Relaxed point defects in Bi2O3 (P21/c)

Each is one defect in a periodic cell, named by the atoms that it adds and removes. Nearby atoms may have rearranged, and its site needn't be the most stable one. Unless it was free, the lattice is the bulk crystal's, which may come from another functional.

C in place of one O atom (Bi24CO35, charge +1, atomic moments summing to 0.7 μB), loosely relaxed in r2SCAN:
60
Lattice="5.8686 -8.2238 0.0057 2.9336 8.2238 -6.9177 2.935 8.2238 6.9234" pbc="T T T"
Bi 5.009 7.838 -5.416
Bi 5.369 3.762 -4.999
O 6.346 5.784 -4.897
Bi 7.989 1.562 -4.431
O 3.481 4.563 -4.246
O 2.921 7.984 -3.56
O 6.033 0.277 -3.368
O 5.891 8.354 -3.366
Bi 6.88 6.671 -2.551
O 5.5 11.985 -2.568
Bi 6.897 -1.485 -2.518
O 5.541 3.688 -2.514
O 8.554 2.415 -2.205
O 2.482 2.485 -2.091
Bi 3.612 4.403 -2.02
Bi 9.477 4.487 -1.953
Bi 3.893 8.645 -1.654
Bi 3.92 0.341 -1.548
O 4.91 -1.653 -1.449
O 10.765 6.533 -1.41
O 4.852 6.575 -1.308
Bi 6.443 -5.602 -0.989
O 1.971 -0.424 -0.891
O 7.834 -0.262 -0.9
Bi 6.699 2.474 -0.925
O 7.819 7.792 -0.857
Bi 6.508 10.787 -0.892
O 7.241 -3.847 -0.064
O 4.429 -4.263 0.043
O 7.302 12.572 -0.021
O 4.408 12.179 0.156
O 4.497 3.296 0.258
O 9.971 8.612 0.83
Bi 5.343 -2.494 0.909
O 4.038 0.223 0.863
Bi 5.243 6.436 0.862
O 3.989 8.594 0.857
Bi 5.398 13.933 0.939
C 5.157 4.153 0.962
O 6.96 9.928 1.413
Bi 7.883 -0.309 1.531
O 1.185 1.707 1.509
O 6.863 1.654 1.522
Bi 8.313 3.825 1.622
Bi 8.056 7.917 1.579
Bi 2.324 3.826 1.933
O 3.355 5.963 1.875
O 9.4 5.855 2.068
O 5.44 3.941 2.185
Bi 4.912 1.418 2.521
Bi 4.939 9.793 2.541
O 6.304 -3.654 2.609
O 5.782 -0.404 3.426
O 5.829 7.966 3.378
O 3.049 8.5 3.506
O 8.373 3.696 4.298
Bi 3.932 6.74 4.366
O 5.492 2.442 4.99
Bi 6.518 4.43 5.033
Bi 6.807 0.304 5.374

C in place of one O atom (Bi24CO35, charge +3, atomic moments summing to 0.7 μB), loosely relaxed in r2SCAN:
60
Lattice="5.8686 -8.2238 0.0057 2.9336 8.2238 -6.9177 2.935 8.2238 6.9234" pbc="T T T"
Bi 4.806 7.938 -5.3
Bi 5.193 3.792 -4.935
O 6.012 5.865 -4.756
Bi 7.829 1.557 -4.365
O 3.272 4.435 -4.3
O 2.896 8.018 -3.584
O 6.004 0.386 -3.43
O 5.932 8.459 -3.44
Bi 6.772 -1.443 -2.602
O 5.333 3.738 -2.561
Bi 6.727 6.637 -2.566
O 5.332 11.993 -2.602
O 8.297 2.476 -1.991
O 2.468 2.523 -1.92
Bi 3.471 4.545 -1.919
Bi 9.309 4.476 -1.821
Bi 3.81 0.495 -1.685
O 4.757 -1.538 -1.646
O 4.79 6.565 -1.453
Bi 3.826 8.572 -1.532
O 10.72 6.533 -1.398
Bi 6.506 -6.109 -0.966
O 1.75 -0.004 -0.979
O 7.788 -0.42 -0.9
Bi 6.4 2.573 -0.903
O 7.757 7.79 -0.873
Bi 6.411 10.801 -0.95
O 7.239 4.345 -0.041
O 4.382 12.11 0.042
O 7.195 12.567 -0.045
O 6.602 -3.886 0.145
O 4.365 3.994 0.119
Bi 4.749 -2.057 0.658
O 3.944 0.124 0.805
O 4.027 8.469 0.835
O 9.833 8.717 0.833
Bi 5.399 5.711 0.9
Bi 5.32 13.849 0.923
C 6.768 -3.976 1.41
O 7.002 1.53 1.366
O 1.105 1.761 1.373
O 6.851 9.916 1.36
Bi 7.926 -0.471 1.489
Bi 7.921 7.941 1.465
Bi 8.28 3.758 1.917
O 9.216 5.779 1.997
O 5.83 -3.764 2.245
Bi 2.936 3.643 2.177
O 3.575 5.741 2.197
Bi 4.885 9.701 2.399
Bi 5.049 1.289 2.484
O 6.318 4.477 2.585
O 5.825 -0.48 3.392
O 5.808 8.032 3.36
O 8.868 0.215 3.497
O 8.325 3.516 4.364
Bi 3.886 6.749 4.426
O 5.341 2.443 4.762
Bi 6.452 4.368 4.775
Bi 6.735 0.247 5.345

C in place of one O atom (Bi24CO35, charge -1, atomic moments summing to 0.7 μB), loosely relaxed in r2SCAN:
60
Lattice="5.8686 -8.2238 0.0057 2.9336 8.2238 -6.9177 2.935 8.2238 6.9234" pbc="T T T"
Bi 4.939 7.884 -5.396
Bi 5.299 3.733 -4.965
O 6.39 5.657 -4.799
Bi 7.888 1.605 -4.396
O 3.363 4.475 -4.316
O 8.652 -0.234 -3.497
O 5.929 8.451 -3.39
O 5.825 0.17 -3.343
O 5.42 3.707 -2.578
O 5.436 11.944 -2.586
Bi 6.79 -1.533 -2.532
Bi 6.788 6.693 -2.53
O 2.526 2.441 -1.968
O 8.399 2.484 -1.976
Bi 3.49 4.443 -1.905
Bi 9.399 4.482 -1.899
Bi 3.807 8.562 -1.563
Bi 3.85 0.31 -1.536
O 4.827 6.566 -1.452
O 4.827 -1.694 -1.422
O 10.736 6.584 -1.417
O 1.922 -0.431 -0.89
O 7.767 -0.399 -0.859
Bi 6.424 2.598 -0.931
O 7.793 7.81 -0.862
Bi 6.4 10.82 -0.921
Bi 6.44 -5.629 -0.846
O 7.287 -3.787 -0.099
O 7.246 4.374 -0.078
O 7.254 12.576 -0.045
O 4.502 -4.354 0.069
O 4.479 3.859 0.076
O 4.499 12.088 0.068
Bi 5.316 -2.559 0.948
O 4.034 0.243 0.891
Bi 5.341 5.64 0.911
O 3.93 8.676 0.873
O 9.79 8.686 0.894
Bi 5.367 13.839 0.945
C 1.085 1.742 1.346
Bi 7.903 -0.337 1.535
O 6.868 1.659 1.46
O 6.848 9.855 1.461
Bi 7.902 7.881 1.559
Bi 2.347 3.797 1.888
Bi 8.22 3.784 1.954
O 3.394 5.826 1.978
O 9.258 5.766 2.009
Bi 4.908 1.47 2.51
O 6.332 -3.66 2.608
O 6.294 4.533 2.576
Bi 4.912 9.741 2.559
O 5.785 -0.257 3.41
O 5.769 7.971 3.406
O 8.873 0.244 3.531
O 8.344 3.776 4.286
Bi 3.868 6.704 4.377
O 5.424 2.445 4.917
Bi 6.454 4.455 5.01
Bi 6.756 0.359 5.395

Fe in place of one Bi atom (Bi23FeO36, charge -1, atomic moments summing to 3.9 μB), loosely relaxed in r2SCAN:
60
Lattice="5.8686 -8.2238 0.0057 2.9336 8.2238 -6.9177 2.935 8.2238 6.9234" pbc="T T T"
Bi 4.926 7.923 -5.344
Bi 5.415 3.664 -4.978
O 6.292 5.723 -4.911
Fe 7.967 0.826 -4.709
O 3.435 4.367 -4.326
O 6.143 0.265 -3.545
O 2.922 7.774 -3.476
O 5.928 8.492 -3.386
O 5.459 3.738 -2.575
O 5.448 12.007 -2.56
Bi 6.83 -1.497 -2.544
Bi 6.778 6.712 -2.53
O 2.473 2.472 -1.94
O 8.443 2.498 -1.891
Bi 3.522 4.443 -1.917
Bi 9.384 4.484 -1.872
Bi 3.794 8.595 -1.628
O 4.821 -1.609 -1.471
Bi 3.797 0.381 -1.509
O 4.882 6.574 -1.391
O 10.754 6.619 -1.369
Bi 6.47 2.571 -0.974
Bi 6.351 -5.593 -0.853
O 1.902 -0.38 -0.869
O 7.757 -0.352 -0.87
O 7.775 7.812 -0.893
Bi 6.404 10.808 -0.929
O 7.24 4.367 -0.05
O 7.224 -3.829 -0.022
O 7.31 12.521 -0.028
O 4.48 -4.304 0.056
O 4.464 3.864 0.075
O 4.526 12.068 0.085
O 9.653 8.91 0.786
Bi 5.303 -2.536 0.943
O 3.908 0.463 0.864
Bi 5.33 5.624 0.91
O 3.94 8.67 0.872
Bi 5.433 13.772 0.991
O 6.883 1.663 1.439
O 6.832 9.867 1.426
Bi 7.912 -0.327 1.523
O 0.819 1.597 1.516
Bi 7.899 7.94 1.543
Bi 8.234 3.792 1.923
Bi 2.304 3.805 1.957
O 3.366 5.747 2.009
O 9.312 5.752 2.009
Bi 4.94 1.549 2.511
Bi 4.911 9.759 2.539
O 6.337 -3.552 2.641
O 6.327 4.52 2.601
O 5.764 -0.227 3.361
O 5.811 8.021 3.399
O 8.878 0.25 3.521
O 8.348 3.716 4.352
Bi 3.843 6.724 4.408
O 5.428 2.472 4.894
Bi 6.438 4.486 4.997
Bi 6.737 0.379 5.37

Fe in place of one Bi atom (Bi23FeO36, charge +1, atomic moments summing to 3.8 μB), loosely relaxed in r2SCAN:
60
Lattice="5.8686 -8.2238 0.0057 2.9336 8.2238 -6.9177 2.935 8.2238 6.9234" pbc="T T T"
O 6.984 0.682 -5.799
Bi 4.869 7.898 -5.219
Bi 5.386 3.736 -5.019
O 3.5 9.798 -5.034
O 6.254 5.831 -4.837
O 3.399 4.397 -4.367
Fe 7.882 1.059 -4.187
O 2.91 7.708 -3.46
O 6.233 0.378 -3.375
O 5.881 8.467 -3.299
O 8.128 2.25 -2.659
O 5.401 3.732 -2.62
O 5.541 11.973 -2.646
Bi 6.787 -1.534 -2.455
Bi 6.823 6.728 -2.503
Bi 9.5 4.504 -2.016
O 2.433 2.498 -1.926
Bi 3.489 4.448 -1.933
O 10.604 6.466 -1.558
Bi 3.843 8.521 -1.584
O 4.816 -1.548 -1.41
Bi 3.694 0.426 -1.412
O 4.892 6.592 -1.398
Bi 6.449 2.491 -1.189
Bi 6.311 -5.507 -0.858
Bi 6.44 10.803 -0.938
O 7.802 -0.456 -0.841
O 1.803 -0.37 -0.817
O 7.875 7.829 -0.763
O 7.358 4.186 -0.195
O 7.184 -3.718 -0.062
O 7.329 12.545 -0.082
O 4.473 3.841 0.02
O 4.561 12.02 0.015
O 4.445 -4.22 0.055
Bi 5.271 -2.443 0.913
O 3.778 0.55 0.936
Bi 5.413 5.549 0.877
O 3.941 8.671 0.892
Bi 5.381 13.759 0.955
O 6.859 1.588 1.405
O 6.895 9.885 1.431
Bi 7.921 -0.349 1.538
Bi 8.015 7.974 1.561
Bi 8.262 3.697 1.809
Bi 2.348 3.886 1.883
O 3.502 5.719 1.984
O 9.266 5.701 1.951
Bi 4.977 1.633 2.502
O 6.334 4.359 2.514
Bi 4.962 9.755 2.532
O 6.479 -3.334 2.617
O 5.74 -0.157 3.445
O 5.774 8.004 3.457
O 8.826 0.249 3.562
O 8.368 3.705 4.363
Bi 3.884 6.742 4.383
O 5.515 2.441 4.907
Bi 6.428 4.459 4.958
Bi 6.789 0.341 5.316

Fe in place of one Bi atom (Bi23FeO36, charge +3, atomic moments summing to 1.9 μB), loosely relaxed in r2SCAN:
60
Lattice="5.8686 -8.2238 0.0057 2.9336 8.2238 -6.9177 2.935 8.2238 6.9234" pbc="T T T"
Bi 4.902 7.873 -5.372
Bi 5.414 3.866 -4.967
O 6.329 5.842 -5
Bi 7.878 1.507 -4.456
O 3.496 4.685 -4.34
O 8.704 -0.23 -3.519
O 5.885 0.226 -3.407
O 5.891 8.388 -3.417
O 5.29 11.753 -2.589
Bi 6.811 -1.466 -2.505
O 5.446 3.919 -2.534
Fe 9.631 4.196 -2.492
Bi 6.835 6.663 -2.508
O 8.511 3.015 -2.086
Bi 3.484 4.549 -1.971
O 2.548 2.519 -1.948
O 9.653 5.573 -1.622
Bi 3.89 8.546 -1.58
Bi 3.829 0.454 -1.474
O 4.831 6.616 -1.401
O 4.855 -1.618 -1.235
Bi 6.425 -5.623 -0.948
O 1.908 -0.295 -0.917
O 7.8 -0.323 -0.895
Bi 6.394 2.871 -0.854
O 7.657 7.946 -0.878
Bi 6.479 10.591 -0.662
O 7.388 12.416 -0.06
O 7.271 -3.831 -0.03
O 4.531 -4.309 0.136
O 4.473 3.906 0.11
O 7.194 4.556 0.07
O 4.765 11.522 0.506
Bi 5.308 -2.448 0.813
Bi 5.277 13.531 0.846
O 3.885 0.453 0.865
O 3.956 8.656 0.865
O 9.814 8.679 0.858
Bi 5.377 5.747 0.965
O 1.005 1.688 1.417
O 6.754 1.687 1.397
O 6.894 9.794 1.392
Bi 7.864 -0.257 1.49
Bi 7.968 7.797 1.557
Bi 2.534 3.819 1.702
Bi 8.15 3.804 2.042
O 9.314 5.697 2.016
O 3.383 5.798 2.003
Bi 4.911 9.854 2.403
Bi 4.865 1.475 2.546
O 6.26 4.597 2.682
O 6.451 -3.71 2.767
O 5.737 -0.273 3.38
O 5.738 7.923 3.377
O 8.796 0.342 3.518
Bi 4.039 6.921 4.231
O 8.418 3.858 4.391
O 5.771 2.251 5.051
Bi 6.433 4.387 5.096
Bi 6.67 0.313 5.345

Fe in place of one Bi atom (Bi23FeO36, charge -3, atomic moments summing to 3.9 μB), loosely relaxed in r2SCAN:
60
Lattice="5.8686 -8.2238 0.0057 2.9336 8.2238 -6.9177 2.935 8.2238 6.9234" pbc="T T T"
O 9.223 1.908 -5.307
Bi 5.455 3.645 -4.958
O 6.318 5.683 -4.879
Fe 7.791 0.863 -4.631
O 3.479 4.37 -4.314
O 6.015 0.215 -3.493
O 2.797 7.811 -3.411
O 5.964 8.506 -3.346
Bi 6.828 -1.546 -2.569
O 5.468 3.683 -2.57
Bi 6.725 6.681 -2.579
O 5.459 12.021 -2.526
O 2.456 2.432 -2.042
O 8.482 2.536 -1.871
Bi 3.5 4.368 -1.912
Bi 9.412 4.545 -1.824
O 4.762 -1.691 -1.611
Bi 3.777 8.581 -1.624
Bi 3.891 0.315 -1.522
O 4.812 6.555 -1.415
O 10.801 6.654 -1.34
O 1.968 -0.388 -0.906
Bi 6.52 2.566 -0.94
O 7.749 7.736 -0.887
Bi 6.369 10.828 -0.892
Bi 6.286 -5.562 -0.822
O 7.724 -0.32 -0.847
O 7.312 -3.873 -0.082
O 7.267 4.387 -0.058
O 4.479 -4.305 -0.013
O 7.329 12.534 -0.008
O 4.494 3.808 0.075
O 4.574 12.124 0.112
O 4.618 -0.084 0.753
O 9.549 8.874 0.792
Bi 5.297 5.61 0.893
O 3.966 8.633 0.87
Bi 5.253 -2.433 0.962
Bi 5.566 13.861 1.019
Bi 1.949 0.17 1.433
Bi 7.907 -0.295 1.495
O 7.005 1.722 1.463
Bi 7.824 7.886 1.542
O 6.831 9.857 1.46
Bi 8.266 3.83 1.93
Bi 2.226 3.794 1.979
O 3.393 5.726 2.024
O 9.368 5.82 2.079
Bi 4.87 1.36 2.347
O 6.358 4.581 2.578
Bi 4.906 9.775 2.577
O 6.354 -3.417 2.71
O 5.77 -0.323 3.392
O 5.808 8.017 3.385
O 8.892 0.272 3.524
O 8.315 3.69 4.326
Bi 3.858 6.743 4.382
O 5.384 2.437 4.924
Bi 6.394 4.453 4.982
Bi 6.663 0.384 5.357

Fe in place of one Bi atom (Bi23FeO36, charge -2, atomic moments summing to 3.2 μB), loosely relaxed in r2SCAN:
60
Lattice="5.8686 -8.2238 0.0057 2.9336 8.2238 -6.9177 2.935 8.2238 6.9234" pbc="T T T"
O 9.363 1.762 -5.431
Bi 4.906 8.124 -5.392
Bi 5.424 3.658 -4.963
O 6.283 5.716 -4.884
Fe 7.842 0.878 -4.683
O 3.439 4.346 -4.309
O 6.096 0.247 -3.531
O 2.918 7.829 -3.489
O 5.969 8.471 -3.317
Bi 6.823 -1.523 -2.57
O 5.454 3.697 -2.563
O 5.457 12.014 -2.554
Bi 6.764 6.663 -2.532
O 2.468 2.447 -1.926
O 8.458 2.523 -1.902
Bi 3.506 4.398 -1.903
Bi 9.408 4.506 -1.84
O 4.812 -1.649 -1.567
Bi 3.796 8.596 -1.642
Bi 3.879 0.36 -1.523
O 4.847 6.557 -1.396
O 10.796 6.641 -1.331
Bi 6.503 2.568 -0.955
O 1.959 -0.364 -0.887
O 7.745 -0.33 -0.884
O 7.78 7.751 -0.882
Bi 6.389 10.816 -0.916
Bi 6.312 -5.567 -0.822
O 7.25 4.381 -0.055
O 4.47 -4.271 0.031
O 7.25 -3.826 -0.043
O 7.314 12.53 -0.015
O 4.469 3.827 0.086
O 4.558 12.069 0.087
O 4.286 0.122 0.794
O 9.543 8.964 0.776
Bi 5.311 5.607 0.904
O 3.962 8.658 0.886
Bi 5.261 -2.47 0.963
Bi 5.511 13.81 1.01
O 6.808 9.868 1.438
Bi 7.923 -0.324 1.503
O 6.947 1.675 1.468
Bi 7.846 7.92 1.534
Bi 8.256 3.821 1.939
Bi 2.257 3.806 1.965
O 3.373 5.729 2.019
O 9.319 5.793 2.043
Bi 4.931 1.432 2.435
O 6.33 4.534 2.586
Bi 4.895 9.772 2.564
O 6.334 -3.487 2.663
O 5.792 -0.283 3.372
O 5.803 8.02 3.389
O 8.877 0.248 3.524
O 8.331 3.732 4.331
Bi 3.863 6.736 4.406
O 5.421 2.453 4.894
Bi 6.415 4.475 4.979
Bi 6.707 0.383 5.37

Fe in place of one Bi atom (Bi23FeO36, atomic moments summing to 4.8 μB), loosely relaxed in r2SCAN:
60
Lattice="5.8686 -8.2238 0.0057 2.9336 8.2238 -6.9177 2.935 8.2238 6.9234" pbc="T T T"
O 6.931 0.744 -5.839
Bi 4.881 7.954 -5.269
O 3.745 9.894 -5.213
Bi 5.368 3.733 -5.002
O 6.299 5.785 -4.849
O 3.4 4.431 -4.36
Fe 7.993 1.178 -4.254
O 2.904 7.83 -3.489
O 6.094 0.356 -3.322
O 5.907 8.488 -3.315
O 8.156 2.414 -2.594
O 5.379 3.723 -2.617
O 5.466 11.898 -2.626
Bi 6.775 -1.488 -2.484
Bi 6.829 6.744 -2.509
Bi 9.412 4.428 -2.026
O 2.435 2.482 -1.943
Bi 3.465 4.438 -1.921
Bi 3.85 8.528 -1.578
O 10.636 6.498 -1.508
O 4.814 -1.592 -1.405
Bi 3.735 0.389 -1.449
O 4.872 6.609 -1.418
Bi 6.44 2.513 -1.172
O 7.799 -0.421 -0.851
Bi 6.421 10.787 -0.922
Bi 6.311 -5.561 -0.848
O 1.83 -0.379 -0.825
O 7.832 7.837 -0.797
O 7.35 4.201 -0.18
O 7.214 -3.792 -0.054
O 7.308 12.541 -0.081
O 4.484 3.857 0.016
O 4.538 12.002 0.03
O 4.46 -4.256 0.051
Bi 5.279 -2.478 0.922
O 3.861 0.483 0.925
Bi 5.388 5.575 0.903
O 3.95 8.644 0.888
Bi 5.367 13.763 0.93
O 6.893 1.591 1.438
Bi 7.926 -0.364 1.545
O 6.866 9.9 1.462
Bi 8.027 8.009 1.614
Bi 8.253 3.712 1.834
Bi 2.347 3.81 1.898
O 3.487 5.727 2.008
O 9.266 5.714 1.955
Bi 4.985 1.595 2.511
O 6.321 4.384 2.521
Bi 4.933 9.743 2.55
O 6.446 -3.437 2.608
O 5.762 -0.189 3.439
O 5.773 7.993 3.449
O 8.844 0.235 3.552
O 8.353 3.688 4.351
Bi 3.857 6.715 4.404
O 5.484 2.443 4.903
Bi 6.432 4.449 4.966
Bi 6.775 0.338 5.366

Fe in place of one Bi atom (Bi23FeO36, charge +2, atomic moments summing to 2.9 μB), loosely relaxed in r2SCAN:
60
Lattice="5.8686 -8.2238 0.0057 2.9336 8.2238 -6.9177 2.935 8.2238 6.9234" pbc="T T T"
O 6.979 0.643 -5.784
Bi 4.937 7.878 -5.274
O 9.314 1.515 -5.115
Bi 5.403 3.723 -4.996
O 6.254 5.846 -4.867
O 3.412 4.416 -4.335
Fe 7.904 0.984 -4.195
O 2.858 7.789 -3.564
O 6.206 0.298 -3.397
O 5.918 8.495 -3.336
O 8.132 2.072 -2.783
O 5.413 3.759 -2.607
O 5.569 11.997 -2.623
Bi 6.811 6.751 -2.494
Bi 6.723 -1.586 -2.442
O 2.439 2.48 -1.967
Bi 3.484 4.441 -1.955
Bi 9.549 4.548 -1.982
O 10.596 6.46 -1.565
Bi 3.707 0.43 -1.453
Bi 3.809 8.559 -1.5
O 4.797 -1.577 -1.429
O 4.85 6.627 -1.439
Bi 6.36 2.583 -1.046
Bi 6.311 -5.515 -0.86
O 7.794 -0.48 -0.861
Bi 6.447 10.801 -0.916
O 1.836 -0.387 -0.825
O 7.853 7.848 -0.777
O 7.375 4.247 -0.155
O 7.205 -3.751 -0.048
O 4.574 3.776 0.004
O 4.563 12.036 0.039
O 7.331 12.536 -0.044
O 4.459 -4.24 0.067
O 3.915 8.707 0.85
Bi 5.288 -2.465 0.929
O 3.805 0.558 0.904
Bi 5.418 5.554 0.893
Bi 5.4 13.764 0.974
O 6.817 1.616 1.37
Bi 7.885 -0.312 1.536
O 6.916 9.895 1.457
Bi 7.994 7.955 1.586
Bi 8.277 3.732 1.867
Bi 2.344 3.871 1.913
O 3.496 5.699 1.965
O 9.286 5.711 1.996
Bi 4.941 1.621 2.53
O 6.347 4.422 2.54
Bi 4.959 9.776 2.529
O 6.472 -3.354 2.633
O 5.771 -0.153 3.43
O 5.769 8.005 3.435
O 8.844 0.268 3.529
O 8.37 3.747 4.379
Bi 3.889 6.751 4.352
O 5.517 2.428 4.933
Bi 6.413 4.464 4.993
Bi 6.769 0.351 5.326

Co in place of one Bi atom (Bi23CoO36, atomic moments summing to 3.8 μB), loosely relaxed in r2SCAN:
60
Lattice="5.8686 -8.2238 0.0057 2.9336 8.2238 -6.9177 2.935 8.2238 6.9234" pbc="T T T"
O 6.947 0.796 -5.753
Bi 4.838 8.009 -5.272
O 3.79 9.947 -5.233
Bi 5.395 3.724 -4.983
O 6.322 5.759 -4.823
O 3.409 4.424 -4.347
Co 7.935 1.218 -4.243
O 2.869 7.838 -3.496
O 6.004 0.314 -3.286
O 5.885 8.492 -3.318
O 8.1 2.345 -2.688
O 5.379 3.74 -2.604
O 5.513 11.922 -2.608
Bi 6.781 -1.498 -2.492
Bi 6.791 6.736 -2.517
Bi 9.483 4.495 -2.005
O 2.445 2.463 -1.93
Bi 3.45 4.424 -1.904
O 10.602 6.46 -1.574
Bi 3.823 8.55 -1.613
Bi 3.744 0.358 -1.45
O 4.792 -1.637 -1.397
O 4.845 6.626 -1.427
Bi 6.441 2.514 -1.183
O 7.79 -0.413 -0.853
Bi 6.435 10.783 -0.911
Bi 6.314 -5.587 -0.823
O 1.814 -0.375 -0.844
O 7.835 7.837 -0.804
O 7.369 4.192 -0.193
O 7.33 12.524 -0.058
O 7.224 -3.813 -0.045
O 4.496 3.855 0.023
O 4.56 12.014 0.042
O 4.473 -4.271 0.066
Bi 5.278 -2.477 0.931
O 3.856 0.482 0.922
Bi 5.396 5.587 0.895
O 3.945 8.674 0.88
Bi 5.4 13.754 0.961
O 6.889 1.6 1.436
Bi 7.932 -0.361 1.521
O 6.866 9.888 1.476
Bi 8.015 8.009 1.634
Bi 8.257 3.713 1.836
Bi 2.346 3.803 1.903
O 9.295 5.712 1.983
O 3.505 5.752 1.994
Bi 4.977 1.605 2.484
O 6.334 4.409 2.519
O 6.482 -3.4 2.623
Bi 4.927 9.741 2.556
O 5.751 -0.182 3.417
O 5.773 7.973 3.427
O 8.842 0.232 3.546
O 8.353 3.664 4.355
Bi 3.871 6.712 4.373
O 5.498 2.411 4.91
Bi 6.449 4.438 4.978
Bi 6.747 0.334 5.304

Co in place of one Bi atom (Bi23CoO36, charge +2, atomic moments summing to 3.7 μB), loosely relaxed in r2SCAN:
60
Lattice="5.8686 -8.2238 0.0057 2.9336 8.2238 -6.9177 2.935 8.2238 6.9234" pbc="T T T"
O 6.97 0.617 -5.784
Bi 4.945 7.857 -5.236
O 9.26 1.529 -5.082
Bi 5.381 3.722 -5.024
O 6.171 5.889 -4.903
O 3.387 4.373 -4.349
Co 7.869 0.994 -4.191
O 2.912 7.67 -3.503
O 6.211 0.312 -3.402
O 5.896 8.482 -3.308
O 8.102 2.096 -2.747
O 5.419 3.757 -2.624
O 5.559 12.002 -2.638
Bi 6.77 -1.579 -2.455
Bi 6.832 6.749 -2.481
Bi 3.498 4.451 -1.962
Bi 9.542 4.564 -1.98
O 2.444 2.501 -1.937
Bi 3.801 8.517 -1.583
O 10.601 6.473 -1.548
O 4.818 -1.563 -1.405
Bi 3.716 0.42 -1.424
O 4.897 6.618 -1.393
Bi 6.382 2.563 -1.088
Bi 6.321 -5.492 -0.868
Bi 6.428 10.805 -0.93
O 7.792 -0.487 -0.849
O 1.841 -0.398 -0.802
O 7.865 7.836 -0.772
O 7.38 4.231 -0.175
O 7.177 -3.704 -0.054
O 7.327 12.535 -0.067
O 4.56 3.796 -0.005
O 4.568 12.05 0.027
O 4.442 -4.223 0.062
Bi 5.281 -2.441 0.894
O 3.822 0.527 0.929
Bi 5.423 5.554 0.887
O 3.934 8.706 0.863
Bi 5.395 13.774 0.985
O 6.838 1.616 1.374
O 6.922 9.892 1.447
Bi 7.915 -0.314 1.529
Bi 7.985 7.942 1.583
Bi 8.276 3.715 1.844
Bi 2.335 3.901 1.906
O 3.498 5.71 1.961
O 9.276 5.712 1.975
Bi 4.971 1.642 2.514
O 6.342 4.38 2.527
Bi 4.968 9.774 2.526
O 6.467 -3.33 2.631
O 5.763 -0.136 3.447
O 5.775 8.011 3.456
O 8.837 0.271 3.556
O 8.367 3.732 4.373
Bi 3.894 6.76 4.371
O 5.51 2.434 4.924
Bi 6.408 4.461 4.976
Bi 6.781 0.361 5.326

Co in place of one Bi atom (Bi23CoO36, charge +4, atomic moments summing to 1.9 μB), loosely relaxed in r2SCAN:
60
Lattice="5.8686 -8.2238 0.0057 2.9336 8.2238 -6.9177 2.935 8.2238 6.9234" pbc="T T T"
O 3.546 9.566 -5.402
Bi 5.004 7.986 -5.272
Bi 5.289 3.713 -4.982
O 5.851 6.087 -4.917
Co 7.979 0.798 -4.363
O 3.285 4.321 -4.305
O 3.052 7.599 -3.897
O 6.326 0.196 -3.503
O 5.886 8.561 -3.362
O 8.275 1.822 -3.083
O 5.394 3.768 -2.588
O 5.555 12.046 -2.598
Bi 6.76 -1.663 -2.466
Bi 6.782 6.792 -2.526
Bi 3.477 4.448 -1.971
O 2.436 2.481 -1.931
Bi 9.524 4.599 -1.923
O 10.557 6.467 -1.595
O 4.883 -1.58 -1.381
Bi 3.728 0.394 -1.399
O 4.901 6.626 -1.396
Bi 3.844 8.51 -1.44
Bi 6.29 -5.503 -0.87
O 7.828 -0.513 -0.917
Bi 6.301 2.72 -0.887
Bi 6.41 10.822 -0.909
O 7.832 7.848 -0.816
O 1.901 -0.485 -0.622
O 7.342 4.377 -0.076
O 7.122 -3.683 -0.017
O 4.541 12.073 0.046
O 7.293 12.528 -0.03
O 4.399 -4.263 0.1
O 4.591 3.78 0.059
O 3.926 8.711 0.832
Bi 5.339 -2.526 0.867
O 3.842 0.631 0.93
Bi 5.43 5.587 0.965
O 9.982 8.693 1.027
Bi 5.406 13.785 1.009
O 6.821 1.679 1.357
Bi 7.869 -0.272 1.542
Bi 8.018 7.903 1.549
O 7.014 9.933 1.541
Bi 8.286 3.774 1.918
Bi 2.326 3.896 1.987
O 9.262 5.75 1.994
O 3.487 5.725 2.088
Bi 4.978 1.719 2.577
O 6.329 4.414 2.583
Bi 4.992 9.777 2.581
O 6.427 -3.371 2.66
O 5.776 -0.092 3.416
O 8.844 0.264 3.519
O 5.756 7.991 3.523
Bi 3.859 6.724 4.332
O 8.358 3.814 4.394
O 5.49 2.455 4.937
Bi 6.38 4.485 5.028
Bi 6.757 0.375 5.324

Co in place of one Bi atom (Bi23CoO36, charge -2, atomic moments summing to 2 μB), loosely relaxed in r2SCAN:
60
Lattice="5.8686 -8.2238 0.0057 2.9336 8.2238 -6.9177 2.935 8.2238 6.9234" pbc="T T T"
Bi 4.825 7.992 -5.333
Bi 5.423 3.649 -4.958
O 6.304 5.683 -4.894
Co 7.944 0.818 -4.775
O 3.435 4.357 -4.306
O 6.111 0.28 -3.549
O 2.968 7.758 -3.479
O 5.92 8.5 -3.381
Bi 6.85 -1.459 -2.583
O 5.453 3.729 -2.57
Bi 6.777 6.705 -2.554
O 5.446 12.009 -2.549
O 2.473 2.463 -1.912
O 8.44 2.511 -1.911
Bi 3.509 4.433 -1.909
Bi 9.39 4.491 -1.864
Bi 3.806 8.616 -1.665
O 4.823 -1.622 -1.466
Bi 3.806 0.36 -1.486
O 4.878 6.58 -1.391
O 10.753 6.616 -1.352
Bi 6.478 2.568 -0.971
O 1.885 -0.37 -0.878
O 7.759 -0.316 -0.893
O 7.759 7.802 -0.918
Bi 6.402 10.812 -0.908
Bi 6.357 -5.608 -0.795
O 7.232 -3.821 -0.013
O 7.245 4.363 -0.048
O 7.319 12.514 -0.014
O 4.49 -4.311 0.065
O 4.476 3.861 0.075
O 4.525 12.076 0.088
O 9.591 8.903 0.724
Bi 5.297 -2.53 0.95
O 3.927 0.427 0.858
Bi 5.334 5.631 0.901
O 3.947 8.68 0.886
Bi 5.447 13.777 1.006
O 6.887 1.662 1.432
O 6.807 9.86 1.426
Bi 7.925 -0.33 1.502
O 0.955 1.713 1.506
Bi 7.889 7.925 1.536
Bi 8.234 3.784 1.938
Bi 2.311 3.802 1.965
O 9.313 5.742 2.008
O 3.379 5.78 2.001
Bi 4.929 1.516 2.492
O 6.346 -3.544 2.645
O 6.327 4.522 2.601
Bi 4.902 9.751 2.563
O 5.751 -0.253 3.336
O 5.785 8.007 3.414
O 8.87 0.234 3.512
O 8.341 3.69 4.355
Bi 3.84 6.72 4.404
O 5.424 2.467 4.91
Bi 6.45 4.475 5
Bi 6.736 0.389 5.388
